Relaxed structures: R3m BaTiO3(11-20) on Pnnm PtO2(100)

2 cells of BaTiO3(11-20) on 3 of PtO2(100), with [1-102] along [01-1]; the film is strained by −2.3% and −3.4% in the plane and +1.8% along its normal. The learned potential PET-MAD placed the film on the substrate, for up to three pairs of terminations. DFT then relaxed up to 6 Å on each side of the interface, with the rest of the substrate held and the rest of the film rigid, and the same atoms of each slab alone.

The interface (14 Ba, 102 O, 30 Pt and 14 Ti atoms), relaxed in r2SCAN+rVV10:
160
Lattice="3.1543 4.5249 0 -6.3087 4.5249 0 0 0 56" pbc="T T F"
O 0 1.444 6.753
O -3.154 5.969 6.753
O 0 5.969 6.753
Pt -1.58 2.271 7.598
Pt 1.574 2.271 7.598
Pt -1.58 6.796 7.598
O -3.156 3.373 8.216
O -0.002 3.373 8.216
O -3.156 7.898 8.216
O -4.73 5.624 9.191
O -1.576 5.624 9.191
O 1.578 5.624 9.191
Pt -6.308 4.524 9.832
Pt -3.154 4.524 9.832
Pt 0.001 4.524 9.832
O -4.73 3.444 10.484
O -1.576 3.444 10.484
O 1.578 3.445 10.484
O 0.001 1.188 11.446
O -3.153 5.713 11.446
O 0.001 5.713 11.446
Pt -1.577 2.262 12.091
Pt 1.577 2.262 12.091
Pt -1.577 6.787 12.091
O -3.154 3.347 12.72
O 0 3.347 12.72
O -3.154 7.872 12.72
O -4.731 5.609 13.712
O -1.577 5.609 13.712
O 1.577 5.609 13.712
Pt 0 0 14.342
Pt -3.154 4.525 14.342
Pt 0 4.525 14.342
O -4.731 3.44 14.971
O -1.577 3.44 14.971
O 1.577 3.44 14.971
O 0 1.178 15.963
O -3.154 5.703 15.963
O 0 5.703 15.963
Pt -1.577 2.262 16.592
Pt 1.577 2.262 16.592
Pt -1.577 6.787 16.592
O -3.154 3.347 17.222
O 0 3.347 17.222
O -3.154 7.872 17.222
O -4.731 5.609 18.214
O -1.577 5.609 18.214
O 1.577 5.609 18.214
Pt 0 0 18.843
Pt -3.154 4.525 18.843
Pt 0 4.525 18.843
O -4.731 3.44 19.472
O -1.577 3.44 19.472
O 1.577 3.44 19.472
O 0 1.178 20.465
O -3.154 5.703 20.465
O 0 5.703 20.465
Pt -1.577 2.262 21.094
Pt 1.577 2.262 21.094
Pt -1.577 6.787 21.094
O -3.154 3.347 21.723
O 0 3.347 21.723
O -3.154 7.872 21.723
O -4.731 5.609 22.715
O -1.577 5.609 22.715
O 1.577 5.609 22.715
Pt -6.307 4.525 23.338
Pt -3.158 4.532 23.334
Pt 0.001 4.524 23.332
O -1.581 3.442 23.932
O 1.585 3.445 23.982
O -4.736 3.455 23.966
O -0.015 5.72 24.926
O 0.013 1.159 24.962
O -3.158 5.717 24.954
Pt -1.577 2.265 25.543
Pt -4.719 6.77 25.614
Pt -1.594 6.801 25.581
O -0.004 3.326 26.135
O -3.155 3.374 26.12
O -3.153 7.841 26.335
O -1.561 1.127 27.158
O -1.593 5.59 27.163
O -4.691 5.615 27.258
Pt 0.039 4.537 27.673
Pt -3.118 4.409 27.826
Pt 0.012 0.104 27.921
O -1.477 3.481 28.421
O -4.736 3.487 28.755
O 1.526 3.855 28.786
O -0.111 1.497 29.327
O -3.102 5.045 29.701
O -2.538 2.309 30.704
Ti -4.046 3.681 30.721
Ba -4.12 6.964 30.745
Ba -0.875 4.628 30.768
Ti -0.928 1.302 30.929
O -5.617 4.503 31.084
O -0.134 2.418 32.156
O 1.433 4.635 32.212
O -1.684 6.789 32.195
O -3.232 4.587 32.252
Ti -2.491 5.764 33.584
O -4.064 6.902 33.632
Ba -2.518 2.392 33.66
Ti 0.659 3.508 33.709
Ba -5.606 4.612 33.685
O -0.879 4.617 33.686
O -0.099 2.376 35.048
O -3.255 4.645 35.087
O 1.476 4.637 35.094
O -1.683 6.909 35.104
Ti -0.964 1.175 36.517
O -2.439 2.409 36.525
Ti -4.118 3.437 36.517
Ba -0.919 4.622 36.52
O -5.594 4.672 36.525
Ba -4.074 6.884 36.52
O 1.491 4.674 37.927
O -1.664 6.937 37.927
O -0.088 2.414 37.999
O -3.242 4.676 37.999
Ba -2.497 2.359 39.397
Ti 0.614 3.437 39.395
Ba -5.651 4.622 39.397
O -0.862 4.672 39.402
Ti -2.541 5.699 39.395
O -4.017 6.934 39.402
O -0.087 2.412 40.805
O -3.241 4.674 40.805
O 1.49 4.676 40.876
O -1.665 6.939 40.876
Ti -0.964 1.175 42.272
O -2.439 2.409 42.279
Ti -4.118 3.437 42.272
Ba -0.919 4.622 42.274
O -5.594 4.672 42.279
Ba -4.074 6.884 42.274
O 1.491 4.674 43.682
O -1.664 6.937 43.682
O -0.088 2.414 43.754
O -3.242 4.676 43.754
Ba -2.466 2.403 45.117
Ba -5.621 4.665 45.117
O -0.877 4.666 45.147
O -4.031 6.928 45.147
Ti 0.697 3.559 45.154
Ti -2.457 5.822 45.154
O -0.109 2.375 46.536
O -3.264 4.638 46.536
O 1.429 4.579 46.614
O -1.726 6.841 46.614
Ti -0.779 1.434 47.935
Ti -3.933 3.696 47.935
O -2.551 2.275 48.056
O -5.705 4.537 48.056
Ba -0.872 4.661 48.169
Ba -4.026 6.923 48.169
O -0.086 2.4 49.218
O -3.24 4.663 49.218

The strained slab of R3m BaTiO3(11-20) alone (14 Ba, 42 O and 14 Ti atoms), relaxed in r2SCAN+rVV10:
70
Lattice="3.1543 4.5249 0 -6.3087 4.5249 0 0 0 33.6" pbc="T T F"
O -0.137 2.369 6.993
O -3.29 4.63 6.993
O -2.613 2.228 8.146
O -5.767 4.49 8.146
Ba -0.933 4.617 8.056
Ba -4.087 6.879 8.056
Ti -0.836 1.39 8.256
Ti -3.99 3.652 8.256
O 1.367 4.53 9.589
O -1.788 6.794 9.59
O -0.175 2.323 9.672
O -3.33 4.586 9.671
Ba -2.525 2.361 11.072
Ti 0.642 3.523 11.051
Ba -5.679 4.623 11.072
O -0.944 4.612 11.051
Ti -2.512 5.785 11.051
O -4.098 6.875 11.051
O -0.148 2.365 12.481
O -3.302 4.627 12.481
O 1.43 4.631 12.486
O -1.724 6.893 12.486
Ti -1 1.173 13.914
O -2.476 2.408 13.921
Ti -4.155 3.435 13.914
Ba -0.956 4.62 13.916
O -5.63 4.67 13.921
Ba -4.111 6.883 13.916
O 1.454 4.673 15.324
O -1.7 6.935 15.324
O -0.124 2.413 15.395
O -3.279 4.675 15.395
Ba -2.533 2.358 16.794
Ti 0.577 3.435 16.791
Ba -5.688 4.62 16.794
O -0.899 4.67 16.799
Ti -2.578 5.698 16.791
O -4.053 6.932 16.799
O -0.123 2.41 18.201
O -3.278 4.673 18.201
O 1.453 4.675 18.273
O -1.702 6.937 18.273
Ti -1 1.173 19.669
O -2.476 2.408 19.676
Ti -4.155 3.435 19.669
Ba -0.956 4.62 19.671
O -5.63 4.67 19.676
Ba -4.111 6.883 19.671
O 1.454 4.673 21.079
O -1.7 6.935 21.079
O -0.124 2.413 21.15
O -3.279 4.675 21.15
Ba -2.503 2.401 22.514
Ba -5.657 4.664 22.514
O -0.914 4.664 22.543
O -4.068 6.927 22.543
Ti 0.66 3.558 22.551
Ti -2.494 5.82 22.551
O -0.146 2.374 23.933
O -3.301 4.636 23.933
O 1.392 4.577 24.011
O -1.763 6.84 24.011
Ti -0.815 1.432 25.331
Ti -3.97 3.694 25.331
O -2.587 2.273 25.452
O -5.742 4.535 25.452
Ba -0.909 4.659 25.566
Ba -4.063 6.922 25.566
O -0.123 2.399 26.614
O -3.277 4.661 26.614
